Relaxed structures: P4/nmm LaOF(101) on Cmm2 V2MoO8(010)

1 cell of LaOF(101) on 2 of V2MoO8(010), with [010] along [001]; the film is strained by +3.3% and −1.5% in the plane and −0.7% along its normal. The learned potential PET-MAD placed the film on the substrate, for up to three pairs of terminations. DFT then relaxed up to 6 Å on each side of the interface, with the rest of the substrate held and the rest of the film rigid, and the same atoms of each slab alone.

The interface (12 F, 12 La, 6 Mo, 60 O and 12 V atoms), relaxed in r2SCAN+rVV10:
102
Lattice="0 3.9991 0 -7.3084 0 0 0 0 60.48" pbc="T T F"
O -5.604 3.449 6.821
O -1.95 3.449 6.821
O -3.72 1.367 6.989
O -0.066 1.367 6.989
V -7.241 3.779 7.226
V -3.586 3.779 7.226
O -3.655 3.598 8.96
O -0.001 3.598 8.96
O -3.74 1.61 10.832
O -0.086 1.61 10.832
O -5.537 3.528 10.838
O -1.883 3.528 10.838
Mo -3.784 3.913 10.83
Mo -0.13 3.913 10.83
O -3.654 3.604 12.697
O 0 3.604 12.697
O -3.654 1.577 14.421
O 0 1.577 14.421
V -3.654 3.973 14.429
V 0 3.973 14.429
O -5.481 3.65 14.831
O -1.827 3.65 14.831
O -3.654 3.65 16.408
O 0 3.65 16.408
O -5.481 1.577 16.818
O -1.827 1.577 16.818
V -5.481 3.973 16.81
V -1.827 3.973 16.81
O -5.481 3.604 18.543
O -1.827 3.604 18.543
O -5.481 1.603 20.419
O -1.827 1.603 20.419
O -3.654 3.535 20.419
O 0 3.535 20.419
Mo -5.481 3.897 20.419
Mo -1.827 3.897 20.419
O -5.481 3.604 22.296
O -1.827 3.604 22.296
O -5.481 1.577 24.02
O -1.827 1.577 24.02
V -5.481 3.973 24.028
V -1.827 3.973 24.028
O -3.654 3.65 24.43
O 0 3.65 24.43
O -5.481 3.65 26.007
O -1.827 3.65 26.007
O -3.654 1.577 26.417
O 0 1.577 26.417
V -3.654 3.973 26.409
V 0 3.973 26.409
O -3.654 3.604 28.142
O 0 3.604 28.142
O -1.714 3.476 29.834
O -7.101 1.624 29.96
Mo -3.416 3.849 30.022
Mo -7.091 3.921 29.985
O -3.492 1.554 30.057
O -5.364 3.519 30.169
O -0.291 3.695 31.776
O -3.355 3.519 31.916
O -6.898 1.767 33.317
V -6.984 0.157 33.379
V -3.549 3.934 33.634
O -3.103 1.506 33.68
O -5.266 3.825 33.914
O -0.647 3.807 34.692
O -3.125 3.5 35.288
La -1.881 1.539 36.167
F -6.749 1.541 36.539
La -5.313 3.506 36.531
O -4.044 1.513 37.144
F -1.084 3.528 37.343
O -5.441 3.518 38.814
F -1.817 1.524 38.966
La -4.362 1.517 39.577
La -0.412 3.521 39.781
O -6.63 1.519 40.507
F -2.987 3.52 40.492
F -4.203 1.518 42.169
O -0.557 3.52 42.151
La -6.806 1.529 42.886
La -2.782 3.509 43.073
O -1.726 1.519 43.808
F -5.391 3.52 43.792
F -6.607 1.518 45.47
O -2.961 3.52 45.452
La -1.902 1.529 46.187
La -5.186 3.509 46.373
O -4.13 1.519 47.108
F -0.486 3.52 47.093
F -1.703 1.518 48.77
O -5.365 3.52 48.752
La -4.316 1.517 49.496
La -0.29 3.52 49.67
O -6.553 1.519 50.428
F -2.896 3.52 50.421
F -4.125 1.52 52.023
O -0.531 3.52 52.008
La -6.762 1.518 52.785
La -2.668 3.522 52.963
O -1.683 1.518 53.651
F -5.412 3.524 53.657

The strained slab of P4/nmm LaOF(101) alone (12 F, 12 La and 12 O atoms), relaxed in r2SCAN+rVV10:
36
Lattice="0 3.9991 0 -7.3084 0 0 0 0 32" pbc="T T F"
F -6.628 1.52 7.022
O -2.966 3.519 6.999
La -1.984 1.52 7.687
La -5.219 3.519 7.853
O -4.157 1.52 8.615
F -0.55 3.519 8.61
F -1.776 1.52 10.212
O -5.429 3.519 10.204
La -4.379 1.52 10.966
La -0.358 3.52 11.134
O -6.615 1.52 11.879
F -2.971 3.52 11.864
F -4.188 1.519 13.541
O -0.542 3.521 13.523
La -6.791 1.53 14.258
La -2.767 3.51 14.445
O -1.71 1.52 15.18
F -5.375 3.52 15.164
F -6.592 1.519 16.842
O -2.946 3.521 16.823
La -1.886 1.53 17.559
La -5.171 3.51 17.745
O -4.114 1.52 18.48
F -0.471 3.52 18.465
F -1.688 1.519 20.142
O -5.35 3.521 20.124
La -4.301 1.517 20.868
La -0.275 3.52 21.042
O -6.537 1.52 21.8
F -2.881 3.521 21.793
F -4.11 1.521 23.395
O -0.516 3.521 23.38
La -6.746 1.519 24.157
La -2.653 3.523 24.334
O -1.668 1.519 25.022
F -5.397 3.524 25.029
